Relaxed structures from a DFT study of O substituting for N at the (11-21) twin boundary in WC-type TaN

They can include metastable forms and reference structures, such as a clean host or a free molecule. Learned potentials proposed many of the starting structures, and made any amorphous part.

A periodic cell (63 N, 1 O and 64 Ta atoms), relaxed in r2SCAN:
128
Lattice="11.746 0 0 -5.873 10.1724 0 0 0 11.539" pbc="T T T"
Ta 5.873 -0.001 0
Ta 8.807 -0.001 0
Ta -1.468 2.542 0
Ta 4.401 2.542 0
Ta 7.34 2.543 0.001
Ta -2.937 5.087 0.001
Ta -0.001 5.088 0
Ta 2.935 5.088 0
Ta 5.871 5.087 0.001
Ta -4.406 7.632 0
Ta -1.468 7.629 0
Ta 1.467 7.63 0.001
Ta 4.402 7.629 0
O 1.467 0.848 1.443
N 4.391 0.844 1.443
N 7.34 0.846 1.443
N 10.289 0.844 1.443
N 0.009 3.382 1.443
N 2.925 3.382 1.443
N 5.869 3.389 1.443
N 8.811 3.389 1.443
N -1.468 5.935 1.443
N 1.467 5.935 1.443
N 4.402 5.935 1.443
N 7.34 5.937 1.443
N -2.941 8.49 1.443
N -0.001 8.477 1.443
N 2.934 8.477 1.443
N 5.875 8.49 1.443
Ta 5.873 -0.001 2.886
Ta 8.807 -0.001 2.886
Ta -1.468 2.542 2.885
Ta 4.401 2.542 2.885
Ta 7.34 2.543 2.885
Ta 1.467 2.562 2.904
Ta -2.937 5.087 2.885
Ta -0.001 5.088 2.886
Ta 2.935 5.088 2.886
Ta 5.871 5.087 2.885
Ta -4.406 7.632 2.885
Ta -1.468 7.629 2.886
Ta 1.467 7.63 2.885
Ta 4.402 7.629 2.886
Ta -2.922 10.164 2.904
Ta 5.856 10.164 2.904
N 1.467 0.848 4.325
N 4.404 0.844 4.326
N 7.34 0.847 4.326
N 10.276 0.844 4.326
N 0.002 3.393 4.326
N 2.932 3.393 4.326
N 5.87 3.39 4.326
N 8.81 3.39 4.326
N -1.469 5.935 4.326
N 1.467 5.935 4.327
N 4.403 5.935 4.326
N 7.34 5.936 4.326
N -2.934 8.479 4.326
N -0.001 8.477 4.327
N 2.934 8.477 4.327
N 5.868 8.479 4.326
Ta -0.001 0 5.773
Ta 2.935 0.001 5.773
Ta 5.873 0 5.771
Ta 8.807 0 5.771
Ta 1.467 2.544 5.773
Ta 4.404 2.544 5.771
Ta 7.34 2.543 5.77
Ta 10.276 2.544 5.771
Ta -2.938 5.087 5.77
Ta -0.001 5.088 5.771
Ta 2.935 5.088 5.771
Ta 5.872 5.087 5.77
Ta -1.469 7.629 5.771
Ta 1.467 7.63 5.77
Ta 4.402 7.629 5.771
Ta 7.34 7.63 5.771
N 1.467 0.848 7.212
N 4.404 0.848 7.212
N 7.34 0.848 7.212
N 10.276 0.848 7.212
N -0.002 3.391 7.212
N 2.936 3.391 7.212
N 5.871 3.391 7.212
N 8.809 3.391 7.212
N -1.47 5.934 7.212
N 1.467 5.934 7.212
N 4.403 5.934 7.212
N 7.34 5.934 7.212
N -2.938 8.477 7.212
N -0.001 8.477 7.212
N 2.935 8.477 7.212
N 5.872 8.477 7.212
Ta -0.001 0 8.652
Ta 2.935 0.001 8.652
Ta 5.873 0 8.654
Ta 8.807 0 8.654
Ta 1.467 2.544 8.652
Ta 4.404 2.544 8.654
Ta 7.34 2.543 8.655
Ta 10.276 2.544 8.654
Ta -2.938 5.087 8.655
Ta -0.001 5.088 8.654
Ta 2.935 5.088 8.654
Ta 5.872 5.087 8.655
Ta -1.469 7.629 8.654
Ta 1.467 7.63 8.655
Ta 4.402 7.629 8.654
Ta 7.34 7.63 8.654
N 1.467 0.848 10.1
N 4.404 0.844 10.098
N 7.34 0.847 10.099
N 10.276 0.844 10.098
N 0.002 3.393 10.098
N 2.932 3.393 10.098
N 5.87 3.39 10.099
N 8.81 3.39 10.099
N -1.469 5.935 10.098
N 1.467 5.935 10.098
N 4.403 5.935 10.099
N 7.34 5.936 10.099
N -2.934 8.479 10.098
N -0.001 8.477 10.098
N 2.935 8.477 10.098
N 5.868 8.479 10.098
Ta 1.467 2.562 11.521
Ta -2.922 10.164 11.521
Ta 5.856 10.164 11.521

A periodic cell (87 N, 1 O and 88 Ta atoms), relaxed in r2SCAN with the first 20 atoms held:
176
Lattice="5.0862 6.4738 0 -5.0862 6.4738 0 0 0 29.3503" pbc="T T T"
N 0 4.417 0
N -2.543 7.654 0
N 2.543 7.654 0
N 0 10.891 0
Ta 1.462 3.144 0.832
Ta -1.081 6.381 0.832
Ta 4.005 6.381 0.832
Ta 1.462 9.618 0.832
N -0.186 1.803 1.523
N -2.729 5.04 1.523
N 2.358 5.04 1.523
N -0.186 8.277 1.523
N 0.186 1.803 27.828
N -2.358 5.04 27.828
N 2.729 5.04 27.828
N 0.186 8.277 27.828
Ta -1.462 3.144 28.518
Ta -4.005 6.381 28.518
Ta 1.081 6.381 28.518
Ta -1.462 9.618 28.518
Ta -1.031 3.802 2.078
Ta -3.574 7.039 2.078
Ta 1.512 7.039 2.078
Ta -1.031 10.276 2.078
N -0.185 5.76 2.748
N -2.728 8.997 2.748
N 2.358 8.997 2.748
N -0.185 12.234 2.748
Ta 1.522 4.484 3.412
Ta -1.022 7.721 3.412
Ta 4.064 7.721 3.412
Ta 1.521 10.958 3.412
N -0.179 3.191 4.07
N -2.722 6.428 4.07
N 2.364 6.428 4.07
N -0.179 9.665 4.07
Ta -1.023 5.146 4.718
Ta -3.566 8.383 4.718
Ta 1.52 8.383 4.718
Ta -1.023 11.62 4.718
N -0.176 0.622 5.375
N -2.719 3.858 5.375
N 2.367 3.858 5.376
N -0.176 7.095 5.375
Ta -1.023 2.578 6.028
Ta -3.566 5.814 6.027
Ta 1.52 5.815 6.028
Ta -1.023 9.052 6.027
N -0.175 4.531 6.684
N -2.718 7.768 6.684
N 2.368 7.768 6.684
N -0.175 11.005 6.683
Ta 1.52 3.246 7.336
Ta -1.023 6.483 7.335
Ta 4.064 6.482 7.335
Ta 1.521 9.719 7.335
N -0.175 1.96 7.994
N -2.717 5.196 7.992
N 2.368 5.197 7.994
N -0.174 8.433 7.993
Ta -1.022 3.913 8.645
Ta -3.565 7.15 8.643
Ta 1.521 7.151 8.644
Ta -1.022 10.388 8.644
N -0.179 5.867 9.304
N -2.718 9.107 9.302
N 2.37 9.104 9.302
N -0.173 12.342 9.3
Ta -1.02 1.343 9.952
Ta -3.562 4.58 9.953
Ta 1.522 4.583 9.956
Ta -1.02 7.82 9.953
N -0.179 3.304 10.617
N -2.715 6.53 10.604
N 2.368 6.534 10.606
N -0.173 9.772 10.605
Ta -1.028 5.253 11.246
Ta 1.523 2.006 11.256
Ta 4.067 5.242 11.258
Ta 1.524 8.477 11.259
N -0.181 0.724 11.924
N -2.713 3.963 11.932
N 2.351 3.971 11.929
N -0.186 7.194 11.936
Ta -1.03 2.658 12.594
Ta -3.57 5.917 12.595
Ta 1.524 5.933 12.593
Ta -1.025 9.165 12.587
O -0.181 4.675 13.132
N 2.363 7.907 13.145
N -0.18 11.155 13.147
N -2.725 7.931 13.152
Ta 1.494 3.312 13.842
Ta 4.014 6.565 13.843
Ta 1.47 9.81 13.842
Ta -1.105 6.636 13.866
N -0.003 2.056 14.664
N -2.525 5.291 14.659
N 2.536 5.287 14.662
N 0.002 8.526 14.669
Ta -1.476 3.286 15.532
Ta -4.005 6.54 15.516
Ta 1.079 6.559 15.505
Ta -1.462 9.789 15.512
N 0.176 4.647 16.179
N -2.353 7.879 16.19
N 2.724 7.889 16.208
N 0.189 11.129 16.2
Ta 1.032 2.653 16.751
Ta -1.509 5.89 16.753
Ta 3.575 5.894 16.755
Ta 1.029 9.132 16.762
N 0.187 0.698 17.424
N -2.358 3.936 17.431
N 2.73 3.935 17.419
N 0.186 7.171 17.424
Ta -1.518 1.974 18.097
Ta -4.062 5.214 18.092
Ta 1.023 5.213 18.082
Ta -1.518 8.449 18.087
N 0.182 3.27 18.742
N -2.361 6.507 18.743
N 2.722 6.505 18.745
N 0.179 9.744 18.746
Ta 1.025 1.318 19.396
Ta -1.519 4.555 19.398
Ta 3.566 4.555 19.396
Ta 1.023 7.791 19.398
N 0.178 5.843 20.047
N -2.366 9.081 20.048
N 2.72 9.081 20.052
N 0.177 12.318 20.05
Ta 1.025 3.89 20.704
Ta -1.519 7.127 20.705
Ta 3.567 7.126 20.707
Ta 1.024 10.364 20.706
N 0.177 1.938 21.358
N -2.366 5.175 21.358
N 2.72 5.175 21.358
N 0.177 8.412 21.358
Ta -1.519 3.226 22.015
Ta -4.062 6.463 22.014
Ta 1.024 6.463 22.014
Ta -1.519 9.7 22.014
N 0.177 4.513 22.667
N -2.366 7.75 22.667
N 2.72 7.75 22.668
N 0.177 10.987 22.668
Ta 1.024 2.562 23.322
Ta -1.519 5.799 23.323
Ta 3.567 5.799 23.323
Ta 1.024 9.036 23.323
N 0.177 0.608 23.976
N -2.366 3.845 23.976
N 2.72 3.845 23.976
N 0.177 7.082 23.976
Ta 1.024 5.134 24.632
Ta -1.519 8.371 24.632
Ta 3.567 8.371 24.632
Ta 1.024 11.608 24.632
N 0.18 3.182 25.281
N -2.363 6.419 25.281
N 2.723 6.419 25.281
N 0.18 9.656 25.281
Ta -1.521 4.476 25.939
Ta -4.064 7.713 25.939
Ta 1.022 7.713 25.939
Ta -1.521 10.95 25.939
N 0.186 5.754 26.603
N -2.357 8.991 26.603
N 2.729 8.991 26.603
N 0.186 12.228 26.603
Ta 1.032 3.798 27.272
Ta -1.511 7.035 27.272
Ta 3.575 7.035 27.272
Ta 1.032 10.272 27.272

A periodic cell (87 N, 1 O and 88 Ta atoms), relaxed in r2SCAN with the first 20 atoms held:
176
Lattice="5.0862 6.4738 0 -5.0862 6.4738 0 0 0 29.3503" pbc="T T T"
N 0 4.417 0
N -2.543 7.654 0
N 2.543 7.654 0
N 0 10.891 0
Ta 1.462 3.144 0.832
Ta -1.081 6.381 0.832
Ta 4.005 6.381 0.832
Ta 1.462 9.618 0.832
N -0.186 1.803 1.523
N -2.729 5.04 1.523
N 2.358 5.04 1.523
N -0.186 8.277 1.523
N 0.186 1.803 27.828
N -2.358 5.04 27.828
N 2.729 5.04 27.828
N 0.186 8.277 27.828
Ta -1.462 3.144 28.518
Ta -4.005 6.381 28.518
Ta 1.081 6.381 28.518
Ta -1.462 9.618 28.518
Ta -1.031 3.801 2.077
Ta -3.574 7.038 2.078
Ta 1.512 7.038 2.077
Ta -1.031 10.275 2.078
N -0.185 5.759 2.748
N -2.728 8.995 2.748
N 2.359 8.996 2.748
N -0.185 12.232 2.748
Ta 1.522 4.482 3.411
Ta -1.021 7.719 3.411
Ta 4.065 7.719 3.411
Ta 1.522 10.956 3.411
N -0.178 3.189 4.07
N -2.721 6.426 4.07
N 2.365 6.426 4.07
N -0.178 9.663 4.07
Ta -1.021 5.144 4.717
Ta -3.564 8.38 4.718
Ta 1.522 8.381 4.717
Ta -1.021 11.617 4.717
N -0.174 0.618 5.375
N -2.717 3.856 5.375
N 2.369 3.855 5.375
N -0.174 7.092 5.375
Ta -1.021 2.575 6.025
Ta -3.564 5.812 6.027
Ta 1.522 5.811 6.026
Ta -1.02 9.048 6.026
N -0.172 4.528 6.682
N -2.716 7.764 6.684
N 2.37 7.764 6.682
N -0.173 11.002 6.684
Ta 1.524 3.242 7.333
Ta -1.019 6.479 7.335
Ta 4.067 6.478 7.333
Ta 1.524 9.715 7.334
N -0.174 1.954 7.991
N -2.715 5.192 7.994
N 2.372 5.191 7.99
N -0.17 8.428 7.992
Ta -1.019 3.911 8.642
Ta -3.562 7.145 8.645
Ta 1.525 7.145 8.642
Ta -1.017 10.38 8.641
N -0.169 5.864 9.301
N -2.71 9.099 9.3
N 2.374 9.097 9.298
N -0.173 12.34 9.31
Ta -1.025 1.346 9.93
Ta 1.526 4.575 9.95
Ta -3.559 4.574 9.954
Ta -1.014 7.81 9.953
N -0.172 3.287 10.604
N -2.724 6.53 10.612
N 2.385 6.527 10.606
N -0.172 9.764 10.604
Ta 1.545 2.012 11.248
Ta -1.013 5.234 11.259
Ta 4.061 5.21 11.251
Ta 1.533 8.467 11.264
O -0.172 0.716 11.915
N -2.717 3.956 11.933
N 2.366 3.951 11.919
N -0.175 7.191 11.928
Ta -1.034 2.694 12.603
Ta -3.547 5.895 12.602
Ta 1.517 5.908 12.597
Ta -1.027 9.145 12.598
N -0.184 4.67 13.149
N -2.736 7.905 13.137
N 2.385 7.9 13.146
N -0.184 11.162 13.14
Ta 1.46 3.32 13.841
Ta -1.075 6.566 13.845
Ta 1.465 9.805 13.847
Ta 3.996 6.54 13.87
N -0.013 2.038 14.654
N -2.549 5.287 14.664
N 2.55 5.285 14.683
N 0 8.522 14.669
Ta -1.466 3.313 15.512
Ta -4.011 6.553 15.515
Ta 1.078 6.556 15.515
Ta -1.468 9.786 15.514
N 0.182 4.659 16.2
N -2.361 7.894 16.199
N 2.724 7.897 16.204
N 0.182 11.131 16.2
Ta 1.029 2.662 16.756
Ta -1.512 5.899 16.756
Ta 3.571 5.898 16.76
Ta 1.029 9.137 16.758
N 0.185 0.705 17.425
N -2.359 3.942 17.424
N 2.727 3.941 17.426
N 0.183 7.178 17.425
Ta -1.521 1.983 18.092
Ta -4.065 5.22 18.091
Ta 1.021 5.219 18.091
Ta -1.522 8.456 18.091
N 0.178 3.276 18.746
N -2.365 6.513 18.745
N 2.721 6.513 18.747
N 0.178 9.75 18.746
Ta 1.022 1.324 19.398
Ta -1.521 4.561 19.398
Ta 3.565 4.56 19.399
Ta 1.022 7.798 19.398
N 0.175 5.849 20.051
N -2.368 9.086 20.051
N 2.719 9.087 20.051
N 0.176 12.323 20.051
Ta 1.023 3.895 20.707
Ta -1.52 7.132 20.707
Ta 3.566 7.132 20.707
Ta 1.023 10.369 20.707
N 0.175 1.943 21.359
N -2.368 5.18 21.359
N 2.719 5.18 21.36
N 0.175 8.417 21.359
Ta -1.52 3.231 22.015
Ta -4.063 6.467 22.015
Ta 1.023 6.467 22.015
Ta -1.52 9.704 22.015
N 0.176 4.518 22.669
N -2.368 7.754 22.669
N 2.719 7.754 22.669
N 0.176 10.991 22.669
Ta 1.023 2.566 23.323
Ta -1.52 5.802 23.323
Ta 3.566 5.802 23.323
Ta 1.023 9.039 23.323
N 0.176 0.611 23.977
N -2.367 3.848 23.977
N 2.719 3.848 23.977
N 0.176 7.085 23.977
Ta 1.023 5.137 24.633
Ta -1.52 8.374 24.633
Ta 3.566 8.374 24.633
Ta 1.023 11.611 24.632
N 0.18 3.184 25.282
N -2.364 6.421 25.282
N 2.723 6.421 25.282
N 0.18 9.658 25.282
Ta -1.521 4.478 25.939
Ta -4.064 7.715 25.939
Ta 1.022 7.715 25.939
Ta -1.521 10.952 25.939
N 0.186 5.755 26.604
N -2.358 8.992 26.604
N 2.729 8.992 26.604
N 0.185 12.229 26.604
Ta 1.032 3.799 27.272
Ta -1.511 7.036 27.272
Ta 3.575 7.036 27.273
Ta 1.032 10.273 27.272

A periodic cell (87 N, 1 O and 88 Ta atoms), relaxed in r2SCAN with the first 20 atoms held:
176
Lattice="5.0862 6.4738 0 -5.0862 6.4738 0 0 0 29.3503" pbc="T T T"
N 0 4.417 0
N -2.543 7.654 0
N 2.543 7.654 0
N 0 10.891 0
Ta 1.462 3.144 0.832
Ta -1.081 6.381 0.832
Ta 4.005 6.381 0.832
Ta 1.462 9.618 0.832
N -0.186 1.803 1.523
N -2.729 5.04 1.523
N 2.358 5.04 1.523
N -0.186 8.277 1.523
N 0.186 1.803 27.828
N -2.358 5.04 27.828
N 2.729 5.04 27.828
N 0.186 8.277 27.828
Ta -1.462 3.144 28.518
Ta -4.005 6.381 28.518
Ta 1.081 6.381 28.518
Ta -1.462 9.618 28.518
Ta -1.032 3.8 2.078
Ta -3.575 7.037 2.078
Ta 1.511 7.037 2.078
Ta -1.032 10.274 2.078
N -0.187 5.757 2.747
N -2.73 8.994 2.748
N 2.356 8.994 2.747
N -0.187 12.231 2.748
Ta 1.52 4.48 3.411
Ta -1.024 7.717 3.411
Ta 4.063 7.717 3.411
Ta 1.52 10.954 3.411
N -0.182 3.187 4.069
N -2.725 6.424 4.069
N 2.361 6.423 4.069
N -0.182 9.66 4.069
Ta -1.026 5.14 4.718
Ta -3.569 8.377 4.718
Ta 1.517 8.377 4.718
Ta -1.026 11.614 4.718
N -0.179 0.615 5.374
N -2.722 3.852 5.374
N 2.364 3.852 5.374
N -0.179 7.088 5.374
Ta -1.027 2.57 6.027
Ta -3.57 5.807 6.027
Ta 1.516 5.807 6.027
Ta -1.027 9.044 6.027
N -0.18 4.522 6.682
N -2.723 7.76 6.683
N 2.363 7.759 6.682
N -0.18 10.996 6.682
Ta 1.515 3.236 7.335
Ta -1.028 6.473 7.335
Ta 4.059 6.473 7.335
Ta 1.515 9.71 7.335
N -0.181 1.949 7.992
N -2.724 5.186 7.992
N 2.362 5.186 7.992
N -0.181 8.423 7.992
Ta -1.029 3.903 8.643
Ta -3.571 7.139 8.644
Ta 1.514 7.139 8.643
Ta -1.029 10.375 8.643
N -0.181 5.857 9.3
N -2.725 9.094 9.302
N 2.362 9.094 9.298
N -0.181 12.331 9.3
Ta -1.029 1.331 9.95
Ta -3.571 4.569 9.952
Ta 1.515 4.569 9.951
Ta -1.029 7.806 9.953
N -0.188 3.285 10.603
N -2.728 6.523 10.608
N 2.359 6.521 10.602
N -0.184 9.758 10.604
Ta 1.514 1.992 11.262
Ta -1.029 5.231 11.26
Ta 4.06 5.226 11.255
Ta 1.514 8.464 11.258
N -0.19 0.717 11.932
N -2.734 3.948 11.921
N 2.353 3.949 11.932
N -0.192 7.186 11.929
Ta -1.047 2.678 12.568
Ta -3.578 5.907 12.597
Ta 1.505 5.907 12.591
Ta -1.036 9.141 12.591
N -0.186 11.137 13.14
N -0.195 4.661 13.153
N -2.746 7.917 13.171
N 2.363 7.904 13.151
Ta 1.483 3.348 13.83
Ta 3.999 6.528 13.824
Ta -1.082 6.559 13.846
Ta 1.461 9.791 13.841
O 0 2.078 14.676
N -2.543 5.271 14.688
N 2.542 5.271 14.662
N 0 8.519 14.676
Ta -1.484 3.345 15.52
Ta -3.999 6.527 15.526
Ta 1.081 6.558 15.505
Ta -1.463 9.79 15.509
N 0.195 4.66 16.197
N -2.363 7.902 16.2
N 2.745 7.915 16.181
N 0.186 11.136 16.209
Ta 1.046 2.676 16.783
Ta -1.505 5.906 16.759
Ta 3.577 5.906 16.754
Ta 1.035 9.14 16.759
N 0.189 0.716 17.419
N -2.354 3.948 17.419
N 2.733 3.947 17.429
N 0.191 7.184 17.422
Ta -1.515 1.991 18.088
Ta -4.061 5.225 18.095
Ta 1.028 5.23 18.09
Ta -1.515 8.463 18.093
N 0.187 3.284 18.748
N -2.36 6.519 18.748
N 2.728 6.522 18.742
N 0.183 9.757 18.747
Ta 1.028 1.33 19.401
Ta -1.515 4.568 19.399
Ta 3.57 4.567 19.399
Ta 1.028 7.805 19.397
N 2.724 9.093 20.049
N 0.181 5.856 20.05
N -2.362 9.093 20.052
N 0.18 12.33 20.051
Ta 1.028 3.902 20.708
Ta -1.515 7.138 20.708
Ta 3.571 7.139 20.706
Ta 1.028 10.374 20.707
N 0.18 1.948 21.359
N -2.363 5.185 21.359
N 2.723 5.186 21.359
N 0.18 8.422 21.359
Ta -1.516 3.235 22.015
Ta -4.059 6.472 22.016
Ta 1.027 6.473 22.015
Ta -1.516 9.709 22.015
N 0.179 4.522 22.669
N -2.364 7.759 22.669
N 2.722 7.759 22.668
N 0.179 10.996 22.668
Ta 1.026 2.569 23.324
Ta -1.517 5.806 23.324
Ta 3.569 5.806 23.323
Ta 1.026 9.043 23.324
N 0.179 0.614 23.977
N -2.364 3.851 23.976
N 2.722 3.851 23.976
N 0.179 7.088 23.976
Ta 1.025 5.14 24.633
Ta -1.518 8.377 24.633
Ta 3.568 8.377 24.633
Ta 1.025 11.614 24.633
N 0.182 3.186 25.281
N -2.362 6.423 25.281
N 2.725 6.423 25.281
N 0.181 9.66 25.281
Ta -1.52 4.48 25.939
Ta -4.063 7.717 25.939
Ta 1.023 7.717 25.939
Ta -1.52 10.954 25.939
N 0.187 5.757 26.603
N -2.356 8.994 26.603
N 2.73 8.994 26.603
N 0.187 12.231 26.603
Ta 1.032 3.8 27.273
Ta -1.511 7.037 27.273
Ta 3.575 7.037 27.273
Ta 1.032 10.274 27.273

A periodic cell (88 N and 88 Ta atoms), relaxed in r2SCAN with the first 20 atoms held:
176
Lattice="5.0862 6.4738 0 -5.0862 6.4738 0 0 0 29.3503" pbc="T T T"
N 0 4.417 0
N -2.543 7.654 0
N 2.543 7.654 0
N 0 10.891 0
Ta 1.462 3.144 0.832
Ta -1.081 6.381 0.832
Ta 4.005 6.381 0.832
Ta 1.462 9.618 0.832
N -0.186 1.803 1.523
N -2.729 5.04 1.523
N 2.358 5.04 1.523
N -0.186 8.277 1.523
N 0.186 1.803 27.828
N -2.358 5.04 27.828
N 2.729 5.04 27.828
N 0.186 8.277 27.828
Ta -1.462 3.144 28.518
Ta -4.005 6.381 28.518
Ta 1.081 6.381 28.518
Ta -1.462 9.618 28.518
Ta -1.031 3.8 2.079
Ta -3.574 7.037 2.079
Ta 1.512 7.037 2.079
Ta -1.031 10.274 2.079
N -0.185 5.757 2.747
N -2.728 8.994 2.747
N 2.358 8.994 2.747
N -0.185 12.231 2.747
Ta 1.522 4.48 3.412
Ta -1.021 7.717 3.412
Ta 4.065 7.717 3.412
Ta 1.522 10.954 3.412
N -0.179 3.187 4.069
N -2.723 6.424 4.069
N 2.364 6.424 4.069
N -0.179 9.661 4.069
Ta -1.023 5.141 4.719
Ta -3.566 8.377 4.719
Ta 1.52 8.377 4.719
Ta -1.023 11.614 4.719
N -0.176 0.615 5.374
N -2.719 3.852 5.374
N 2.367 3.852 5.374
N -0.176 7.089 5.374
Ta -1.023 2.57 6.029
Ta -3.566 5.807 6.029
Ta 1.52 5.807 6.029
Ta -1.023 9.044 6.029
N -0.175 4.523 6.683
N -2.718 7.76 6.683
N 2.368 7.76 6.683
N -0.175 10.997 6.683
Ta 1.521 3.237 7.338
Ta -1.022 6.473 7.338
Ta 4.064 6.474 7.338
Ta 1.521 9.71 7.338
N -0.175 1.95 7.992
N -2.718 5.187 7.992
N 2.368 5.187 7.993
N -0.175 8.424 7.992
Ta -1.023 3.903 8.646
Ta -3.566 7.14 8.646
Ta 1.52 7.14 8.646
Ta -1.023 10.377 8.646
N -0.175 5.858 9.301
N -2.719 9.095 9.301
N 2.368 9.095 9.301
N -0.176 12.332 9.301
Ta -1.022 1.333 9.956
Ta -3.565 4.57 9.956
Ta 1.521 4.57 9.956
Ta -1.022 7.807 9.956
N -0.179 3.286 10.606
N -2.722 6.523 10.606
N 2.364 6.523 10.606
N -0.179 9.76 10.606
Ta 1.522 1.993 11.263
Ta -1.021 5.23 11.263
Ta 4.065 5.23 11.263
Ta 1.522 8.467 11.263
N -0.185 0.717 11.928
N -2.728 3.953 11.928
N 2.358 3.953 11.928
N -0.185 7.19 11.928
Ta -1.03 2.673 12.597
Ta -3.574 5.91 12.597
Ta 1.512 5.91 12.597
Ta -1.03 9.147 12.597
N -0.185 4.67 13.152
N -2.728 7.907 13.152
N 2.358 7.907 13.152
N -0.185 11.144 13.152
Ta 1.462 3.329 13.843
Ta -1.081 6.566 13.843
Ta 4.005 6.566 13.843
Ta 1.462 9.803 13.843
N 0 2.056 14.675
N -2.543 5.293 14.675
N 2.543 5.293 14.675
N 0 8.53 14.675
Ta -1.463 3.33 15.508
Ta -4.006 6.566 15.508
Ta 1.08 6.566 15.508
Ta -1.463 9.803 15.508
N 0.185 4.67 16.198
N -2.358 7.907 16.198
N 2.728 7.907 16.198
N 0.185 11.144 16.199
Ta 1.03 2.673 16.754
Ta -1.513 5.91 16.754
Ta 3.573 5.91 16.754
Ta 1.03 9.147 16.754
N 0.184 0.717 17.423
N -2.359 3.953 17.423
N 2.728 3.953 17.423
N 0.184 7.19 17.423
Ta -1.522 1.993 18.088
Ta -4.066 5.23 18.088
Ta 1.021 5.23 18.088
Ta -1.523 8.467 18.088
N 0.179 3.286 18.745
N -2.364 6.523 18.745
N 2.722 6.523 18.745
N 0.179 9.76 18.745
Ta 1.022 1.333 19.395
Ta -1.521 4.57 19.395
Ta 3.565 4.57 19.395
Ta 1.022 7.807 19.395
N 0.175 5.858 20.05
N -2.368 9.095 20.05
N 2.718 9.095 20.05
N 0.175 12.332 20.05
Ta 1.022 3.903 20.704
Ta -1.521 7.14 20.704
Ta 3.565 7.14 20.704
Ta 1.022 10.377 20.704
N 0.175 1.95 21.358
N -2.368 5.187 21.358
N 2.718 5.187 21.358
N 0.175 8.424 21.358
Ta -1.521 3.237 22.013
Ta -4.064 6.474 22.013
Ta 1.022 6.474 22.013
Ta -1.521 9.71 22.013
N 0.175 4.523 22.668
N -2.368 7.76 22.668
N 2.718 7.76 22.668
N 0.175 10.997 22.668
Ta 1.022 2.57 23.322
Ta -1.521 5.807 23.322
Ta 3.566 5.807 23.322
Ta 1.022 9.044 23.322
N 0.175 0.615 23.976
N -2.368 3.852 23.976
N 2.718 3.852 23.976
N 0.175 7.089 23.976
Ta 1.022 5.141 24.631
Ta -1.521 8.377 24.631
Ta 3.565 8.377 24.631
Ta 1.022 11.614 24.631
N 0.179 3.187 25.281
N -2.364 6.424 25.281
N 2.722 6.424 25.281
N 0.179 9.661 25.281
Ta -1.522 4.481 25.938
Ta -4.065 7.717 25.938
Ta 1.021 7.717 25.938
Ta -1.522 10.954 25.938
N 0.185 5.757 26.603
N -2.358 8.994 26.603
N 2.728 8.994 26.603
N 0.185 12.231 26.603
Ta 1.031 3.8 27.272
Ta -1.512 7.037 27.272
Ta 3.574 7.037 27.272
Ta 1.031 10.274 27.272
